Relaxed structures: amorphous Co60B27Hf13

A learned potential made each cell by melting and quenching, and DFT then relaxed it at 0 K.

A cell of the glass, with its volume free (B27Co59Hf13), relaxed in r2SCAN:
99
Lattice="10.1594 0 0 0 10.1594 0 0 0 10.1594" pbc="T T T"
Hf 4.04 6.48 0.166
Hf 9.141 6.799 0.155
Co 7.94 0.671 0.283
B 8.651 4.374 0.257
Co 1.878 1.593 0.376
Hf 3.01 9.53 0.438
Co 6.889 5.198 1.016
Co 5.467 8.778 1.007
B 6.657 7.164 1.075
B 3.576 1.739 1.211
Hf 5.676 2.882 1.323
B 2.241 5.227 1.382
Co 8.255 2.875 1.538
Co 7.932 8.752 1.476
Hf 0.192 9.606 1.53
Co 0.126 4.805 1.635
Co 1.829 7.202 1.757
Co 0.267 2.093 1.934
Co 2.32 3.379 2.083
B 8.447 4.785 2.195
Co 6.684 0.529 2.287
B 8.609 0.99 2.278
Co 4.498 0.358 2.496
Co 2.187 0.893 2.748
Co 7.929 6.624 2.708
Co 3.92 8.099 2.733
B 3.845 2.388 2.816
B 2.048 8.965 2.897
Hf 4.625 5.439 3.039
Co 6.208 8.082 3.048
Co 9.979 7.507 3.226
Co 7.051 4.213 3.479
B 9.722 0.933 3.607
Co 9.598 3.249 3.714
Hf 1.459 5.242 3.727
Co 8.388 9.433 3.723
Co 7.718 1.866 4.011
Co 5.457 2.402 4.082
B 3.746 1.347 4.199
Co 0.74 9.652 4.313
Co 9.205 5.422 4.37
Co 2.089 7.595 4.388
Co 3.302 3.418 4.544
Co 3.18 9.693 4.572
Hf 5.88 9.942 4.774
Co 4.672 7.485 4.911
Hf 1.31 1.92 5.136
Hf 7.044 6.476 5.1
Co 5.36 4.661 5.301
Co 3.15 5.658 5.423
B 6.694 3.208 5.494
Co 9.058 0.823 5.696
Hf 9.464 8.098 5.834
Co 8.756 3.349 5.904
Co 4.166 1.412 6.141
B 1.524 6.619 6.146
B 2.699 0.231 6.348
Co 0.696 4.664 6.278
B 3.117 7.432 6.276
Co 6.823 1.371 6.54
B 8.978 5.548 6.457
B 3.859 4.344 6.562
Co 1.634 8.777 6.557
Co 4.134 9.08 6.771
Co 6.762 8.733 6.881
B 0.32 0.168 7.038
Co 7.15 4.477 7.059
Co 2.574 3.053 7.25
Co 5.243 3.144 7.282
Hf 5.154 6.421 7.435
Co 0.053 2.285 7.471
Co 2.519 5.505 7.756
Co 7.881 6.631 7.806
Co 0.345 6.739 7.813
Co 8.561 0.043 7.898
B 5.333 1.235 7.927
Co 2.058 0.602 8.11
B 6.599 0.145 8.31
B 1.127 4.134 8.334
Co 9.305 4.652 8.317
B 8.837 8.217 8.279
B 3.975 4.275 8.353
Co 2.671 7.795 8.442
B 1.603 2.421 8.841
Hf 7.621 2.605 8.814
Co 0.491 8.956 8.792
Co 4.806 8.727 8.865
Co 4.01 2.08 9.22
B 7.529 5.093 9.163
Co 5.6 4.442 9.324
Co 7.077 8.505 9.339
Co 10.072 1.001 9.447
B 6.491 6.447 9.565
Co 1.337 5.812 9.829
B 8.925 9.232 9.769
Co 2.715 3.91 9.889
Co 5.584 0.628 10.012
Co 0.185 3.323 9.997
B 1.389 7.746 10.06

A cell of the glass, with its volume free (B27Co61Hf13), relaxed in r2SCAN:
101
Lattice="10.2121 0 0 0 10.2121 0 0 0 10.2121" pbc="T T T"
Co 9.941 4.983 0.037
Co 8.339 7.023 0.055
Co 2.039 4.509 0.246
B 7.921 5.079 0.207
Co 3.594 6.334 0.184
Co 3.054 0.045 0.291
Hf 8.536 0.796 0.432
Hf 1.127 2.225 0.424
Co 6.358 2.214 0.378
Co 6.075 6.397 0.37
B 5.347 0.029 0.754
B 10.188 6.842 0.946
Co 8.603 3.216 0.998
Co 6.898 8.829 1.221
Co 9.438 8.692 1.391
Co 6.612 4.447 1.539
B 1.148 5.728 1.492
Hf 2.058 8.126 1.461
Co 4.135 1.571 1.557
B 4.915 5.465 1.771
B 2.886 3.368 1.898
B 4.217 7.09 1.903
Co 0.662 0.109 2.179
Co 6.4 0.853 2.284
Co 4.56 9.066 2.269
Co 3.056 5.352 2.425
Hf 8.928 5.362 2.522
Co 0.979 3.957 2.55
Co 9.798 2.018 2.683
Co 2.243 1.722 2.872
Co 5.924 6.902 2.937
Co 8.563 10.205 3.102
Hf 5.17 3.295 3.172
Co 8.217 7.78 3.177
Co 0.868 6.625 3.286
Co 7.844 3.114 3.401
B 0.018 8.686 3.389
Co 2.512 9.766 3.412
Co 6.425 9.181 3.734
Co 3.345 7.412 3.848
Co 4.527 0.664 3.921
B 9.757 3.352 4.177
Co 2.779 3.553 4.199
Co 7.068 5.34 4.326
B 1.495 8.257 4.299
B 2.54 5.589 4.412
Co 6.716 1.283 4.516
B 4.621 8.735 4.467
Co 4.636 5.321 4.83
B 2.9 1.192 4.875
Co 0.989 1.945 4.906
Co 8.953 1.458 4.979
B 8.834 4.619 5.01
Co 0.744 4.7 4.964
Co 6.575 7.444 5.346
Co 8.167 9.516 5.311
Hf 9.404 7.12 5.412
Co 0.536 9.684 5.442
Co 3.008 9.233 5.628
Co 4.399 2.647 5.699
Co 1.774 6.908 5.749
Hf 6.938 3.199 6.127
B 6.166 5.65 6.163
Hf 5.455 0.018 6.301
Co 2.815 4.556 6.308
B 1.427 3.089 6.415
Co 9.555 3.237 6.354
Co 2.538 1.182 6.829
Co 8.045 5.344 6.799
Hf 4.221 7.177 6.771
B 9.374 9.091 7.018
Co 7.767 0.929 7.31
Co 7.381 8.669 7.282
Co 5.079 4.594 7.414
Hf 0.053 1.128 7.614
B 3.688 3.131 7.564
Hf 0.522 5.161 7.632
Hf 1.454 8.575 7.842
Co 5.376 2.089 8.09
Co 6.508 6.648 8.115
Co 9.315 7.151 8.067
B 5.588 8.596 8.231
Co 3.935 9.839 8.28
Co 1.893 3.021 8.361
Co 2.971 5.416 8.407
B 3.433 1.691 8.694
Co 9.01 3.235 8.716
B 2.056 0.657 8.812
B 7.278 2.181 8.789
B 8.462 5.391 8.761
Co 6.743 4.231 9.04
B 4.906 5.883 8.964
Co 8.827 9.249 8.989
Co 6.378 0.014 9.158
B 6.929 8.243 9.406
Co 1.358 6.682 9.653
B 4.747 1.157 9.771
B 10.19 8.06 9.835
Co 0.736 9.948 10.009
Co 4.727 8.398 10.094
Hf 4.348 3.711 10.158

A cell of the glass, with its volume free (B27Co59Hf13), relaxed in r2SCAN:
99
Lattice="10.1257 0 0 0 10.1257 0 0 0 10.1257" pbc="T T T"
Co 1.724 2.212 0.096
Co 5.388 5.813 0.081
B 7.205 6.836 0.054
Co 6.023 8.465 0.13
Co 3.028 4.355 0.197
Co 3.471 8.678 0.229
Co 4.529 0.658 0.303
Co 7.58 2.069 0.441
B 2.232 0.207 0.518
Co 5.33 3.241 0.674
Co 9.101 6.581 0.784
Hf 7.693 4.488 0.896
Co 0.332 4.019 1.226
B 7.804 8.066 1.245
Hf 0.552 8.505 1.17
Co 2.639 6.663 1.272
B 4.701 7.419 1.335
Co 9.988 1.505 1.366
B 4.899 9.21 1.614
B 0.707 6.074 1.651
Co 3.398 2.208 1.772
B 3.434 0.063 1.939
B 6.638 2.502 2.146
Hf 7.879 0.156 2.199
Co 6.857 6.455 2.178
Hf 4.477 5.193 2.37
Co 1.565 0.334 2.49
Co 5.37 0.754 2.661
Co 8.749 2.868 2.738
B 5.036 2.831 2.884
Co 1.802 4.911 2.881
Co 9.256 5.407 2.934
Co 8.82 7.85 2.914
Co 6.219 8.428 3.025
Co 1.307 2.53 3.056
B 3.101 3.412 3.384
Co 1.09 7.205 3.366
B 9.97 9.392 3.448
Co 6.768 4.407 3.452
Hf 3.638 8.215 3.514
B 0.189 3.93 3.743
Co 9.609 1.101 4.246
B 6.022 9.936 4.313
Hf 3.708 1.266 4.409
Hf 6.8 2.1 4.567
Co 3.022 5.772 4.607
Co 1.599 9.688 4.631
Co 4.538 3.828 4.68
Co 5.378 6.238 4.736
Co 7.993 9.41 4.768
B 1.244 1.617 4.902
Co 8.747 3.784 4.947
Hf 7.9 6.488 4.986
Co 0.465 5.494 5.113
Co 9.887 8.104 5.074
Co 1.918 3.533 5.21
Co 1.905 7.525 5.575
Co 5.806 8.389 5.637
B 8.541 0.917 6.009
Co 6.474 4.474 6.122
B 4.481 5.103 6.314
Co 3.304 9.339 6.305
Co 6.541 0.301 6.466
Co 2.388 1.473 6.537
Co 0.038 2.324 6.531
Co 5.159 2.491 6.561
B 3.459 3.545 6.561
Co 4.016 7.145 6.562
Co 7.704 2.578 6.928
Co 2.448 5.353 6.898
B 4.389 0.719 7.011
B 0.635 4.431 6.975
Hf 0.49 9.69 6.962
Co 8.813 4.747 7.053
Co 0.154 6.813 7.087
Co 8.247 8.337 7.053
B 2.18 7.168 7.542
Hf 6.147 6.702 7.821
B 3.726 2.2 7.922
Co 1.959 3.331 8.033
Co 8.442 0.588 8.065
B 1.186 1.537 8.2
B 3.292 8.372 8.205
Co 4.984 9.252 8.153
Co 4.43 4.203 8.349
B 6.934 9.243 8.261
Co 6.771 4.095 8.555
Co 2.864 0.354 8.66
Hf 6.031 1.522 8.743
Co 8.427 6.241 8.663
B 9.724 7.803 8.761
Hf 9.444 2.921 8.992
Co 3.499 6.499 9.024
Co 1.51 8.284 8.952
Hf 0.948 5.657 9.291
Co 0.434 0.234 9.457
Co 8.355 8.82 9.613
B 3.761 2.532 9.675
B 8.78 0.609 10.061

A cell of the glass, with its volume free (B27Co61Hf13), relaxed in r2SCAN:
101
Lattice="10.1926 0 0 0 10.1926 0 0 0 10.1926" pbc="T T T"
Co 5.993 1.966 0.031
Co 7.298 7.032 0.081
B 2.265 7.601 0.079
B 9.485 2.815 0.23
Co 8.404 4.873 0.268
Co 0.465 6.211 0.271
Co 8.162 0.93 0.403
Co 3.02 5.757 0.38
Hf 4.826 7.956 0.41
Co 0.627 1.069 0.489
B 2.555 1.421 0.456
Co 5.672 5.337 0.686
Co 0.691 8.737 0.701
B 0.103 4.303 0.8
B 6.023 0.119 0.993
Co 4.04 0.553 1.501
Co 9.004 7.416 1.57
B 1.956 10.188 1.598
Hf 4.23 3.283 1.758
B 7.461 5.691 1.753
B 1.707 6.65 1.808
Co 7.266 9.034 1.752
Co 1.709 4.535 2.007
Co 2.746 8.332 1.978
Co 10.13 2.808 2.104
Hf 7.589 3.248 2.087
Hf 9.444 0.018 2.477
Co 2.113 1.902 2.481
Co 9.571 5.387 2.525
Co 3.84 6.063 2.457
Co 6.254 7.036 2.467
B 5.783 5.013 2.602
Co 6.373 1.053 2.778
Co 0.669 7.982 3.112
Hf 4.926 9.052 3.214
B 1.116 3.34 3.621
Co 2.34 9.936 3.683
Co 7.394 5.497 3.769
B 7.294 9.546 3.802
Co 4.241 1.467 3.892
Co 5.81 3.405 3.886
Co 8.557 7.801 3.851
Co 0.265 1.517 4.202
Co 3.073 3.687 4.153
Hf 1.369 5.784 4.237
Co 9.32 3.806 4.295
B 0.528 9.42 4.506
Hf 4.788 5.652 4.743
B 1.949 8.104 4.686
Co 7.779 2.029 4.839
Co 6.46 7.672 4.849
B 5.817 1.86 5.119
B 7.473 4.147 5.128
Co 8.763 10.006 5.122
B 3.784 0.004 5.278
Co 4.001 8.227 5.31
Co 6.008 10.146 5.325
Co 2.339 1.618 5.364
Co 8.955 5.987 5.4
Co 1.051 3.519 5.646
Co 0.042 7.883 5.737
B 0.532 0.348 5.847
B 4.025 3.588 6.002
B 2.717 4.786 6.036
Co 2.048 9.381 6.195
Co 9.61 1.867 6.335
Co 6.034 3.491 6.309
Co 2.51 6.802 6.339
Co 6.873 5.829 6.402
Co 4.362 1.566 6.505
B 5.246 7.216 6.562
Co 8.621 3.898 6.826
Co 0.477 5.429 6.878
Hf 7.632 8.444 7.026
Co 4.374 5.292 7.311
Co 9.788 9.803 7.427
B 0.495 3.138 7.53
Co 2.647 3.28 7.506
Hf 6.947 1.452 7.554
Hf 4.537 9.404 7.639
B 4.723 3.091 7.78
Hf 1.682 1.001 8.083
Co 8.712 6.206 8.207
Hf 0.898 7.816 8.253
Co 5.926 7.05 8.387
Co 3.406 7.288 8.531
Co 2.084 5.26 8.551
Co 9.413 1.859 8.68
Hf 6.625 4.464 8.671
B 8.383 10.142 8.77
Co 10.062 4.317 8.915
Co 3.9 1.66 9.089
B 4.57 5.85 9.257
Co 4.106 3.946 9.438
Co 6.641 9.481 9.422
B 10.06 10.024 9.437
Co 8.914 8.393 9.554
B 7.878 2.772 9.758
B 4.841 0.119 9.879
Co 2.798 9.631 9.905
Co 1.837 3.226 10.126
